Relaxed surfaces of KNb3Ti6Sn2Pb3 (C2/m)

Miller indices refer to the conventional cell with roughly a = 9.7 Å, b = 6.1 Å, c = 21.8 Å, beta = 94.2°. A slab's termination, or an adsorbate's site, needn't be the most stable one. Unless it was free, the lattice is the bulk crystal's, which may come from another functional.

A (001) slab (2 K, 6 Nb, 6 Pb, 4 Sn and 12 Ti atoms), relaxed in r2SCAN+rVV10:
30
Lattice="5.7281 0 0 2.4312 5.1866 0 0 0 35.1702" pbc="T T F"
K 6.045 3.842 7.779
Pb 0.583 0.371 9.138
Pb 3.323 2.112 9.074
Pb 6.017 3.825 11.46
Ti 4.832 1.255 11.642
Ti 3.187 3.843 11.642
Nb 2.056 1.307 11.675
Sn 0.34 0.216 14.015
Ti 3.143 0.157 14.032
Nb 4.2 2.67 14
Ti 1.476 2.78 14.032
Ti 4.763 1.191 16.395
Nb 2.02 1.284 16.402
Ti 3.1 3.807 16.395
Sn 5.902 3.752 16.396
Ti 3.111 0.141 18.775
Sn 0.309 0.197 18.774
Nb 4.192 2.665 18.768
Ti 1.448 2.757 18.775
Ti 4.736 1.169 21.138
Ti 3.068 3.792 21.138
Nb 2.011 1.279 21.17
Sn 5.871 3.732 21.156
Ti 3.025 0.106 23.528
Nb 4.156 2.642 23.495
Ti 1.379 2.694 23.528
Pb 0.195 0.124 23.71
Pb 5.629 3.578 26.032
Pb 2.889 1.836 26.096
K 0.167 0.106 27.391

A (110) slab (4 K, 12 Nb, 12 Pb, 8 Sn and 24 Ti atoms), relaxed in r2SCAN+rVV10:
60
Lattice="5.7281 0 0 -0.9738 21.846 0 0 0 24.5751" pbc="T T F"
Sn 0.319 18.292 7.734
Sn 1.31 1.143 7.806
Pb 1.214 5.848 7.798
Ti 3.164 18.371 7.808
Ti 4.162 1.131 7.9
K 1.031 9.744 7.918
Ti 4.082 5.708 8.031
Pb 0.531 13.524 7.95
Ti 4.798 20.634 8.809
Ti 0.023 3.436 8.9
Ti 4.811 15.959 8.86
Nb 2.116 16.085 8.942
Nb 2.111 20.635 8.969
Nb 3.082 3.454 9.103
Pb 3.324 13.389 9.437
Pb 3.839 8.263 9.606
Nb 4.215 18.235 10.295
Ti 2.461 1.07 10.429
Nb 5.207 1.062 10.371
Ti 1.48 18.249 10.363
Nb 5.134 5.702 10.475
Ti 2.375 5.769 10.522
Pb 0.855 8.211 11.441
K 0.334 11.992 11.4
Pb 0.278 15.663 11.407
Sn 0.175 20.559 11.427
Sn 1.128 3.395 11.523
Ti 3.183 15.832 11.461
Ti 3.107 20.536 11.538
Ti 4.061 3.355 11.646
Ti -0.172 18.197 12.929
Ti 0.781 1.016 13.037
Sn 3.714 0.993 13.148
Ti 0.706 5.72 13.114
Pb 3.034 13.341 13.134
Sn 2.761 18.157 13.052
Pb 3.61 5.89 13.168
K 3.555 9.561 13.176
Ti 1.513 15.783 14.053
Nb 4.483 15.85 14.101
Ti 1.428 20.482 14.146
Ti 2.408 3.303 14.212
Nb 4.41 20.49 14.204
Nb 5.401 3.317 14.28
Pb 0.049 13.289 14.969
Pb 0.564 8.164 15.139
Nb 0.807 18.098 15.472
Nb 1.778 0.917 15.606
Nb 1.772 5.467 15.633
Ti 4.805 5.594 15.715
Ti 3.866 18.116 15.675
Ti 4.818 0.919 15.766
Ti -0.193 15.844 16.544
Pb 3.357 8.028 16.625
K 2.857 11.808 16.657
Ti -0.273 20.421 16.675
Ti 0.725 3.181 16.767
Sn 3.569 3.26 16.841
Pb 2.675 15.704 16.777
Sn 2.579 20.409 16.769

A (11-1) slab (6 K, 18 Nb, 18 Pb, 12 Sn and 36 Ti atoms), relaxed in r2SCAN+rVV10:
90
Lattice="5.7281 0 0 1.4573 22.3098 0 0 0 31.8531" pbc="T T F"
Pb 1.189 6.053 7.761
Ti 4.053 5.947 8.016
Sn 1.301 1.391 8.736
Ti 4.154 1.386 8.837
Pb 3.773 8.799 8.932
Ti 5.738 3.876 9.336
K 6.05 12.431 9.293
Nb 3.075 3.932 9.519
Sn 2.756 19.06 9.676
Ti 5.598 19.136 9.737
Ti 1.507 21.59 10.215
Nb 5.122 6.437 10.381
Ti 2.369 6.488 10.413
Nb 4.547 21.626 10.368
Pb 0.859 9.052 10.695
Pb 3.032 14.5 10.707
Ti 2.46 1.874 11.307
Nb 5.204 1.856 11.253
Ti 1.522 17.002 11.256
Nb 4.544 17.155 11.342
Sn 1.128 4.378 11.885
Ti 4.068 4.403 11.998
K 3.574 10.863 12.081
Nb 6.654 19.548 12.181
Ti 3.925 19.609 12.245
Pb 5.755 14.616 12.341
Sn 2.608 22.08 12.778
Pb 3.598 7.231 12.949
Ti 5.548 22.086 12.88
Ti 0.703 6.993 12.972
Pb 2.718 17.29 13.811
Ti 5.624 17.401 13.845
Ti 0.793 2.38 13.887
Sn 3.715 2.397 13.952
Pb 6.293 9.85 14.091
Ti 2.412 4.904 14.471
Nb 5.42 4.95 14.569
K 2.704 13.702 14.583
Ti 2.288 20.089 14.805
Sn 5.207 20.048 14.868
Ti 2.443 0.264 15.384
Nb 5.426 0.306 15.47
Nb 1.837 7.497 15.468
Ti 4.787 7.564 15.499
Pb 3.306 10.202 15.854
Pb 5.444 15.293 15.999
Nb 1.868 2.88 16.383
Ti 3.963 17.932 16.354
Nb 1.186 17.998 16.385
Ti 4.851 2.922 16.469
Ti 0.735 5.406 17.048
Sn 3.544 5.448 16.985
K 6.047 11.794 17.27
Nb 3.331 20.545 17.284
Ti 6.339 20.592 17.382
Pb 2.458 15.645 17.762
Sn 3.578 0.789 17.901
Ti 0.772 0.806 17.966
Ti 3.127 8.095 18.008
Pb 6.033 8.205 18.042
Pb 5.153 18.264 18.904
Ti 2.32 18.502 18.881
Ti 3.203 3.409 18.973
Sn 0.414 3.415 19.075
Pb 2.996 10.88 19.513
Ti 4.826 5.887 19.608
Nb 2.096 5.947 19.672
K 5.177 14.633 19.773
Ti 4.683 21.092 19.855
Sn 1.895 21.118 19.969
Ti 4.833 1.312 20.546
Nb 4.207 8.34 20.511
Nb 2.09 1.329 20.6
Ti 1.501 8.494 20.597
Pb 5.719 10.995 21.146
Pb 2.164 16.443 21.159
Ti 6.382 19.007 21.44
Nb 4.204 3.869 21.485
Nb 3.629 19.059 21.472
Ti 1.516 3.905 21.638
Ti 3.153 6.359 22.117
Sn 5.995 6.435 22.177
Nb 5.675 21.563 22.335
Ti 3.013 21.62 22.517
K 2.701 13.064 22.56
Pb 4.978 16.697 22.921
Ti 3.139 1.799 23.016
Sn 0.264 1.794 23.118
Ti 4.698 19.548 23.837
Pb 1.833 19.443 24.092

A (100) slab (6 K, 18 Nb, 18 Pb, 12 Sn and 36 Ti atoms), relaxed in r2SCAN+rVV10:
90
Lattice="6.1458 0 0 0 21.8677 0 0 0 28.915" pbc="T T F"
K 0 11.388 7.794
Sn 0 20.172 7.834
Sn 0 2.903 7.949
Pb 0 15.406 7.898
Pb 0 7.548 8.203
Nb 3.073 20.18 8.327
Nb 3.073 15.737 8.404
Nb 3.073 2.933 8.496
Ti 1.52 17.861 8.561
Ti 4.626 17.861 8.561
Ti 1.521 0.573 8.718
Ti 4.625 0.573 8.718
Ti 1.564 5.144 8.79
Ti 4.581 5.144 8.79
Pb 3.073 7.859 9.398
Pb 3.073 12.945 9.35
Ti 1.551 15.328 10.514
Ti 4.595 15.328 10.514
Ti 1.494 20.068 10.558
Ti 4.652 20.068 10.558
Ti 1.47 2.91 10.692
Ti 4.676 2.91 10.692
Nb 3.073 17.693 10.832
Nb 3.073 0.521 10.953
Pb 0 12.841 11.046
Nb 3.073 5.212 11.072
Sn 0 17.668 11.064
Sn 0 0.536 11.184
Pb 0 5.517 11.2
K 0 9.204 11.387
K 3.073 11.469 12.702
Pb 3.073 7.721 12.812
Pb 3.073 15.067 12.884
Sn 3.073 19.965 12.884
Sn 3.073 2.837 12.999
Nb 0 15.267 13.047
Nb 0 19.975 13.135
Nb 0 2.844 13.283
Ti 1.555 17.601 13.419
Ti 4.591 17.601 13.419
Ti 1.562 0.443 13.521
Ti 4.584 0.443 13.521
Ti 1.534 5.189 13.563
Ti 4.612 5.189 13.563
Pb 0 12.625 14.348
Pb 0 7.712 14.567
Ti 1.534 15.148 15.352
Ti 4.612 15.148 15.352
Ti 1.562 19.895 15.394
Ti 4.584 19.895 15.394
Ti 1.555 2.736 15.496
Ti 4.591 2.736 15.496
Nb 0 17.493 15.632
Nb 0 0.362 15.78
Nb 0 5.07 15.868
Sn 3.073 17.5 15.916
Sn 3.073 0.372 16.031
Pb 3.073 5.27 16.031
Pb 3.073 12.616 16.103
K 3.073 8.868 16.213
K 0 11.133 17.528
Pb 0 14.82 17.715
Sn 0 19.801 17.731
Nb 3.073 15.125 17.843
Sn 0 2.669 17.851
Pb 0 7.496 17.869
Nb 3.073 19.816 17.962
Nb 3.073 2.645 18.083
Ti 1.47 17.428 18.223
Ti 4.676 17.428 18.223
Ti 1.494 0.269 18.357
Ti 4.652 0.269 18.357
Ti 1.551 5.009 18.401
Ti 4.595 5.009 18.401
Pb 3.073 12.479 19.517
Pb 3.073 7.392 19.565
Ti 1.564 15.193 20.125
Ti 4.581 15.193 20.125
Ti 1.521 19.764 20.197
Ti 4.625 19.764 20.197
Ti 1.52 2.476 20.354
Ti 4.626 2.476 20.354
Nb 3.073 17.405 20.419
Nb 3.073 4.6 20.511
Nb 3.073 0.157 20.588
Pb 0 12.789 20.712
Pb 0 4.931 21.017
Sn 0 17.434 20.966
Sn 0 0.165 21.081
K 0 8.95 21.121

A (22-1) slab (8 K, 24 Nb, 24 Pb, 16 Sn and 48 Ti atoms), relaxed in r2SCAN+rVV10 with the first 56 atoms held:
120
Lattice="5.7281 0 0 0.4835 43.8526 0 0 0 28.1052" pbc="T T F"
Ti 4.039 3.936 11.666
Nb 4.438 25.901 11.743
Pb 3.021 13.852 11.928
Pb 5.314 30.863 11.853
Ti 1.466 21.138 12.091
Sn 1.634 43.062 12.057
Ti 4.559 43.066 12.11
Nb 4.451 21.153 12.18
K 3.557 10.297 12.591
Ti 1.539 16.406 12.586
Nb 4.498 16.453 12.635
Pb 1.752 38.147 12.577
Ti 4.652 38.332 12.576
Ti 0.694 6.455 12.947
Pb 3.594 6.639 12.946
Nb 0.848 28.333 12.887
Ti 3.807 28.38 12.936
K 1.788 34.49 12.931
Nb 0.895 23.633 13.342
Ti 0.786 1.72 13.413
Ti 3.88 23.648 13.432
Sn 3.712 1.725 13.465
Pb 2.325 30.935 13.595
Pb 5.76 13.923 13.669
Nb 0.907 18.886 13.78
Ti 3.911 18.927 13.885
Sn 4.231 40.838 13.916
Ti 1.307 40.851 13.856
Ti 2.409 4.167 14.22
Sn 2.572 26.109 14.189
Ti 5.496 26.096 14.249
Nb 5.412 4.208 14.326
Pb 0.56 9.171 14.436
Pb 4.478 36.012 14.51
Sn 2.608 21.369 14.64
Ti 5.533 21.373 14.693
Ti 2.923 43.298 14.674
Nb 5.908 43.313 14.763
Pb 2.725 16.454 15.16
Ti 5.626 16.639 15.159
K 5.015 32.457 15.174
Ti 2.997 38.566 15.169
Nb 5.955 38.613 15.218
Nb 1.822 6.64 15.47
Ti 4.78 6.687 15.519
K 2.762 12.797 15.514
Ti 2.151 28.615 15.529
Pb 5.052 28.799 15.528
Nb 1.869 1.94 15.925
Ti 4.854 1.956 16.014
Ti 2.244 23.88 15.995
Sn 5.169 23.884 16.048
Pb 3.299 9.242 16.177
Pb 1.489 36.083 16.252
Ti 2.281 19.158 16.439
Nb 2.365 41.046 16.362
Pb 1.198 5.975 7.658
Ti 4.058 5.852 7.883
Sn 1.289 1.249 8.177
Ti 4.142 1.24 8.265
Sn 1.781 40.416 8.633
Ti 4.628 40.496 8.691
Ti 5.724 3.663 9.002
Nb 3.06 3.701 9.186
Pb 3.791 8.623 9.164
Pb 1.994 35.694 9.347
Ti 0.521 42.86 9.445
Nb 3.563 42.882 9.595
K 2.52 31.903 9.821
Ti 0.548 38.212 10.007
Nb 3.58 38.344 10.06
K 0.291 12.275 10.176
Pb 2.632 28.102 10.217
Nb 5.114 6.12 10.287
Ti 2.365 6.171 10.34
Ti 5.497 28.113 10.497
Nb 5.197 1.462 10.727
Ti 2.446 1.472 10.788
Sn 2.708 23.403 10.809
Pb 4.786 35.7 10.829
Pb 0.866 8.701 10.937
Ti 5.559 23.398 10.891
Nb 5.677 40.622 11.185
Sn 2.739 18.653 11.262
Ti 5.575 18.697 11.33
Ti 2.939 40.641 11.254
Sn 1.104 3.926 11.604
Ti 1.393 25.842 11.585
Sn 5.216 19.168 16.501
Ti 5.41 41.105 16.52
Ti 0.745 4.397 16.775
Sn 3.581 4.441 16.843
Nb 1.126 26.324 16.92
Ti 3.865 26.306 16.851
Pb 5.454 14.393 17.168
Ti 1.244 43.548 17.214
Ti 3.874 21.622 17.317
Pb 2.017 31.246 17.277
Sn 4.095 43.543 17.296
Nb 1.123 21.631 17.378
Ti 1.306 38.833 17.608
Ti 3.954 16.923 17.765
Nb 1.206 16.974 17.818
K 0.301 10.819 17.93
Pb 4.171 38.844 17.888
Nb 3.223 28.602 18.045
Ti 0.527 28.734 18.098
K 4.283 35.044 18.284
Nb 3.24 24.064 18.51
Ti 0.554 24.087 18.66
Pb 4.809 31.252 18.758
Pb 2.528 14.47 18.941
Nb 3.26 19.393 18.919
Ti 0.596 19.431 19.103
Ti 2.175 26.451 19.414
Sn 5.022 26.531 19.472
Ti 2.178 21.854 19.841
Sn 5.031 21.845 19.928
Ti 2.262 17.242 20.222
Pb 5.121 17.119 20.447

A (22-3) slab (10 K, 30 Nb, 30 Pb, 20 Sn and 60 Ti atoms), relaxed in r2SCAN+rVV10 with the first 104 atoms held:
150
Lattice="5.7281 0 0 -0.3823 45.9627 0 0 0 32.7606" pbc="T T F"
Sn 1.115 4.749 12.008
Ti 3.866 27.722 12.042
Ti 4.039 4.75 12.07
Nb 1.141 27.786 12.136
Pb 1.182 38.26 12.56
Ti -0.3 40.898 12.627
Pb 3.594 7.672 12.708
Nb 3.279 30.414 12.704
Ti 0.51 30.47 12.741
Nb 2.658 40.954 12.664
Ti 0.694 7.492 12.751
Pb 4.756 33.108 12.808
Nb 4.796 43.582 13.233
Ti 2.281 20.655 13.298
Ti 2.071 43.646 13.326
Sn 5.205 20.656 13.36
Sn 1.15 0.232 13.513
Ti 3.897 23.224 13.545
Ti 4.076 0.248 13.563
Pb 0.56 10.473 13.592
Nb 1.154 23.259 13.629
K 2.762 14.249 13.827
K 1.718 34.946 14.005
Nb 3.326 25.936 14.204
Pb 3.92 38.721 14.241
Ti 0.786 2.984 14.269
Sn 3.712 3 14.319
Ti 0.583 25.971 14.287
Ti 2.409 5.549 14.506
Ti 2.199 28.539 14.534
Sn 5.003 28.539 14.472
Nb 5.412 5.613 14.6
Pb 5.452 16.087 15.024
Ti 3.97 18.724 15.092
Nb 1.201 18.781 15.128
Pb 0.886 41.523 15.124
Ti 3.786 41.702 15.081
Nb 1.822 8.24 15.168
Ti 4.78 8.297 15.205
Ti 4.582 31.282 15.215
Pb 1.755 31.461 15.173
Pb 3.299 10.934 15.273
Nb 3.339 21.409 15.697
Ti 0.614 21.473 15.79
Ti 0.441 44.445 15.763
Sn 3.365 44.446 15.824
Ti 2.44 1.05 16.009
Ti 2.236 24.038 16.027
Sn 5.039 24.022 15.977
Nb 5.425 1.085 16.093
Pb 4.448 34.263 16.056
K 0.923 38.039 16.291
K 0.261 12.772 16.47
Nb 1.869 3.763 16.668
Pb 2.463 16.548 16.705
Ti 4.675 26.773 16.733
Ti 4.854 3.798 16.751
Sn 1.872 26.789 16.783
Sn 3.546 6.365 16.936
Ti 0.742 6.366 16.998
Ti 0.569 29.338 16.97
Nb 3.573 29.402 17.064
Ti 2.329 19.529 17.546
Pb 3.613 39.877 17.488
Pb 0.297 9.288 17.637
Pb 5.157 19.35 17.588
Nb -0.018 32.03 17.632
Ti 2.131 42.514 17.556
Nb 5.09 42.571 17.593
Ti 3.125 9.109 17.679
Ti 2.941 32.087 17.669
Pb 1.459 34.724 17.737
Ti 4.712 22.272 18.227
Nb 1.499 45.198 18.161
Sn 1.908 22.272 18.288
Ti 4.502 45.262 18.255
Sn 3.581 1.849 18.441
Ti 0.779 1.864 18.492
Pb 2.991 12.09 18.52
Ti 0.6 24.84 18.473
Nb 3.585 24.875 18.557
K 5.193 15.865 18.755
K 4.149 36.562 18.934
Nb 0.029 27.552 19.132
Sn 0.415 4.616 19.248
Ti 3.217 4.6 19.197
Ti 3.014 27.587 19.216
Pb 0.623 40.338 19.169
Ti 4.84 7.165 19.434
Sn 1.706 30.155 19.401
Nb 2.115 7.229 19.528
Ti 4.63 30.155 19.462
Pb 2.155 17.703 19.952
Ti 0.674 20.341 20.02
Ti 0.489 43.319 20.01
Ti 1.483 9.913 20.133
Nb 4.253 9.857 20.096
Nb 3.632 20.397 20.057
Pb 3.317 43.139 20.052
Pb 0.002 12.55 20.201
Nb 0.042 23.025 20.625
Ti 3.255 0.098 20.691
Ti 3.045 23.089 20.719
Sn 0.451 0.099 20.753
Pb 1.183 5.808 7.697
Ti 4.049 5.663 7.942
Pb 3.714 8.58 8.367
Sn 1.288 1.286 9.297
Ti 4.143 1.308 9.388
Ti 0.008 3.84 9.562
Nb 3.065 3.924 9.722
Pb 0.855 9.113 10.106
Nb 5.123 6.526 10.242
Pb 5.073 29.637 10.174
Ti 2.372 6.576 10.27
Ti 2.207 29.633 10.428
Sn 0.915 42.763 10.832
Ti 3.748 42.837 10.879
Ti -0.351 45.346 11.046
Pb 1.963 32.616 11.082
K 4.166 36.361 11.194
Nb 2.686 45.407 11.181
K 3.642 10.859 11.28
Nb 5.192 2.105 11.718
Ti 2.442 2.146 11.77
Sn 5.144 25.148 11.788
Ti 2.266 25.159 11.871
Ti 4.645 25.652 20.889
Nb 2.102 2.744 21.043
Ti 4.851 2.702 20.99
Sn 1.767 25.663 20.972
K 3.27 39.952 21.481
Nb 4.225 5.404 21.58
K 2.745 14.45 21.567
Ti 1.534 5.465 21.715
Pb 4.949 18.195 21.678
Sn 0.268 8.048 21.928
Ti 3.163 7.974 21.882
Ti 4.704 21.177 22.333
Ti 4.539 44.235 22.49
Nb 1.788 44.285 22.518
Pb 1.838 21.174 22.586
Pb 0.328 41.698 22.655
Nb 4.228 0.924 23.039
Ti 1.558 1.008 23.199
Ti 3.15 3.54 23.373
Sn 0.278 3.563 23.464
Pb 3.197 42.231 24.394
Ti 2.862 45.148 24.819
Pb 0 45.003 25.063

A (221) slab (10 K, 30 Nb, 30 Pb, 20 Sn and 60 Ti atoms), relaxed in r2SCAN+rVV10 with the first 90 atoms held:
150
Lattice="5.7281 0 0 1.3492 44.1445 0 0 0 31.4413" pbc="T T F"
Nb 4.145 27.063 12.102
Pb 2.355 34.565 12.056
Ti 0.694 5.023 12.171
Pb 3.594 5.203 12.213
Ti 3.102 19.874 12.228
Sn 5.905 19.882 12.176
Ti 1.375 27.097 12.16
Ti 3.789 41.949 12.209
Nb 6.774 41.943 12.3
K 3.557 8.842 12.725
Sn 5.869 24.595 12.847
Ti 2.409 2.501 12.873
Pb 3.021 12.453 12.911
Ti 3.065 24.569 12.902
Nb 5.412 2.516 12.986
Nb 3.231 39.364 13.324
Ti 5.578 17.311 13.408
Pb 5.622 29.427 13.399
Ti 6.234 39.379 13.437
Sn 2.774 17.285 13.463
K 5.085 33.038 13.585
Nb 3.218 44.082 14.01
Ti 1.539 14.783 14.15
Sn 2.738 21.998 14.134
Ti 5.541 22.006 14.082
Pb 5.049 36.677 14.097
Ti 2.221 36.857 14.139
Ti 6.203 44.076 14.101
Nb 4.498 14.817 14.208
Pb 0.56 7.315 14.254
Pb 5.76 12.115 14.621
Nb 1.822 4.613 14.668
Ti 4.78 4.647 14.726
Ti 5.448 26.718 14.737
Sn 4.931 41.577 14.742
Ti 1.466 19.499 14.775
Pb 2.62 26.898 14.779
Ti 2.128 41.569 14.794
Nb 4.451 19.493 14.865
K 2.584 30.537 15.29
Sn 3.546 2.146 15.413
Ti 1.435 24.195 15.439
Ti 0.742 2.119 15.468
Pb 2.047 34.148 15.477
Nb 4.438 24.211 15.551
Nb 0.907 16.914 15.89
Pb 3.299 6.977 15.964
Ti 3.911 16.93 16.002
Sn 1.8 38.979 16.029
Ti 4.604 39.006 15.973
K 2.762 10.589 16.151
Nb 0.895 21.632 16.576
Ti 4.567 43.701 16.647
Pb 2.725 14.227 16.663
Ti 5.626 14.407 16.705
Ti 3.88 21.626 16.666
Ti 6.294 36.478 16.715
Sn 1.764 43.693 16.699
Pb 5.314 29.01 16.82
Nb 3.524 36.512 16.774
Nb 0.848 26.308 17.233
Pb 4.786 33.81 17.187
Ti 3.125 4.269 17.302
Pb 0.297 4.448 17.344
Sn 2.608 19.127 17.308
Ti 3.807 26.342 17.292
Ti 6.22 41.194 17.341
Ti 5.533 19.119 17.36
Nb 3.477 41.188 17.431
K 0.261 8.087 17.856
Ti 4.84 1.746 18.005
Pb 5.452 11.699 18.043
Sn 2.572 23.841 17.978
Ti 5.496 23.814 18.034
Nb 2.115 1.761 18.117
Ti 2.281 16.557 18.539
Pb 2.325 28.672 18.53
Nb 5.662 38.609 18.456
Sn 5.205 16.53 18.594
Ti 2.937 38.625 18.568
K 1.788 32.283 18.717
Nb 5.649 43.327 19.142
Ti 2.244 21.251 19.213
Pb 1.752 35.922 19.228
Ti 2.906 43.321 19.232
Ti 3.97 14.028 19.281
Nb 1.201 14.062 19.339
Sn 5.169 21.243 19.265
Ti 4.652 36.102 19.27
Pb 2.991 6.56 19.386
Pb 0.548 13.447 7.919
Sn 6.053 18.178 8.231
Ti 3.172 18.227 8.305
Sn 6.041 22.826 8.89
Ti 4.81 15.734 9.039
Ti 3.168 22.792 8.983
Nb 2.125 15.821 9.13
Pb 3.343 13.067 9.274
Pb 5.944 27.502 9.463
Ti 4.791 20.351 9.607
Nb 2.099 20.324 9.745
Ti 3.083 27.386 9.71
K 5.809 31.272 9.956
Ti 4.745 24.976 10.27
Nb 2.079 24.977 10.452
Pb 5.321 34.978 10.515
Nb 4.217 17.746 10.758
Ti 1.478 17.751 10.83
Sn 5.061 39.761 10.82
Ti 2.177 39.815 10.882
K 0.355 11.486 10.953
Nb 4.215 22.413 11.417
Sn 3.687 0.318 11.498
Pb 6.019 15.05 11.521
Ti 1.464 22.394 11.474
Ti 0.805 0.295 11.585
Ti 3.197 15.185 11.596
Pb 2.876 29.717 11.587
Ti 3.822 37.284 11.609
Nb 6.86 37.399 11.711
Nb 4.214 3.727 19.73
Ti 1.524 3.841 19.833
Ti 2.149 25.94 19.846
Pb 2.469 11.408 19.854
Pb 5.055 26.075 19.921
Sn 1.659 40.807 19.943
Ti 4.541 40.83 19.856
Nb 1.131 18.712 20.024
Ti 3.882 18.731 19.968
K 4.991 29.639 20.488
Ti 3.169 1.311 20.559
Sn 0.285 1.364 20.621
Ti 3.868 23.374 20.611
Nb 1.129 23.379 20.683
Pb 5.753 6.147 20.927
Nb 3.267 16.148 20.989
Ti 0.601 16.149 21.171
K 5.265 9.853 21.486
Ti 2.263 13.739 21.732
Nb 3.247 20.802 21.696
Ti 6.282 20.775 21.834
Pb 5.13 13.624 21.978
Pb 2.003 28.059 22.167
Nb 3.221 25.304 22.311
Ti 6.264 25.391 22.402
Ti 2.178 18.333 22.459
Sn 5.032 18.299 22.552
Ti 2.173 22.898 23.136
Sn 5.021 22.947 23.211
Pb 4.797 27.678 23.522

A (310) slab (8 K, 24 Nb, 24 Pb, 16 Sn and 48 Ti atoms), relaxed in r2SCAN+rVV10:
120
Lattice="10.4092 0 0 -0.5359 21.8611 0 0 0 27.5491" pbc="T T F"
Ti 2.292 3.602 7.932
Ti 1.818 21.049 8.087
Ti 1.945 16.449 8.382
Nb 3.654 5.818 8.502
Nb 3.733 1.456 8.583
Nb 3.225 18.719 8.816
Pb 2.854 8.624 9.094
K 6.297 10.074 9.051
Sn 10.127 3.869 9.189
Pb 6.597 6.385 9.227
Sn 6.656 1.536 9.323
Ti 4.977 3.866 9.28
Pb 10.05 8.695 9.35
K 9.96 12.582 9.34
Sn 9.626 21.03 9.333
Pb 3.014 13.848 9.389
Pb 9.648 16.328 9.355
Ti 4.463 21.038 9.447
Pb 6.279 13.959 9.516
Sn 6.178 18.705 9.499
Ti 1.273 1.532 9.638
Ti 1.274 6.197 9.57
Ti 4.564 16.385 9.644
Ti 0.773 18.737 9.802
Nb 2.555 3.923 10.605
Ti 7.624 3.906 10.596
Nb 2.039 21.108 10.748
Ti 7.125 21.108 10.733
Nb 9.165 6.223 10.941
Nb 2.137 16.435 10.932
Ti 7.215 16.405 10.889
Ti 4.02 6.364 10.977
Ti 4.13 1.616 11.124
Nb 9.17 1.582 11.067
Nb 8.66 18.745 11.283
Ti 3.622 18.769 11.341
Ti 0.003 3.971 12.033
Sn 5.207 4.045 12.188
Ti 6.822 6.416 12.23
Pb 5.052 8.881 12.183
Pb 8.516 8.925 12.161
K 1.605 10.199 12.224
Ti -0.506 21.158 12.168
Ti 9.941 16.43 12.285
Sn 4.693 21.163 12.345
Sn 1.633 1.657 12.419
Ti 6.849 1.653 12.386
Pb 1.547 6.554 12.354
Pb 1.339 13.917 12.356
Pb 8.214 13.89 12.356
K 4.781 12.575 12.51
Pb 4.793 16.244 12.485
Ti 6.334 18.824 12.545
Sn 1.111 18.808 12.583
Nb 8.044 4.081 13.295
Ti 2.749 4.034 13.495
Nb 7.518 21.214 13.486
Ti 2.228 21.209 13.644
Ti 2.29 16.477 13.737
Nb 7.565 16.514 13.682
Ti 9.489 6.452 13.812
Ti 9.551 1.719 13.905
Nb 4.214 6.414 13.867
Nb 4.261 1.715 14.063
Ti 9.03 18.895 14.054
Nb 3.735 18.847 14.254
Sn 0.259 4.121 14.967
Ti 5.445 4.105 15.004
K 6.998 10.353 15.039
Pb 6.986 6.684 15.064
Sn -0.263 21.271 15.13
Sn 7.086 1.766 15.204
Pb 0.031 9.012 15.193
Pb 3.565 9.039 15.193
Pb -0.178 16.374 15.195
Ti 4.93 21.275 15.163
Ti 1.838 6.498 15.264
K -0.235 12.729 15.325
Ti 4.957 16.513 15.319
Ti 1.876 1.77 15.381
Pb 3.263 14.004 15.388
Pb 6.727 14.048 15.366
Sn 6.572 18.883 15.362
Ti 1.367 18.957 15.517
Ti 8.157 4.16 16.208
Nb 3.119 4.183 16.266
Ti 7.649 21.313 16.425
Nb 2.609 21.347 16.482
Nb 9.642 6.493 16.617
Ti 7.759 16.564 16.572
Nb 2.614 16.706 16.608
Ti 4.564 6.524 16.661
Ti 4.654 1.821 16.816
Nb 9.74 1.82 16.801
Nb 9.224 19.006 16.944
Ti 4.155 19.022 16.953
Ti 0.597 4.192 17.747
Ti 7.215 6.544 17.905
Ti 0.097 21.396 17.911
Sn 5.601 4.223 18.05
Pb 5.5 8.97 18.033
Ti 0.096 16.732 17.979
Ti 7.316 1.89 18.102
Sn 2.153 1.899 18.216
Pb 2.131 6.6 18.194
Pb 8.765 9.081 18.16
K 1.819 10.346 18.209
Pb 1.729 14.234 18.199
Sn 5.123 21.392 18.226
Pb 5.182 16.544 18.322
Ti 6.802 19.063 18.269
Sn 1.652 19.06 18.36
K 5.482 12.855 18.498
Pb 8.925 14.305 18.455
Nb 8.554 4.21 18.734
Nb 8.125 17.11 19.047
Nb 8.046 21.473 18.966
Ti 9.834 6.479 19.167
Ti 9.961 1.879 19.462
Ti 9.487 19.326 19.617
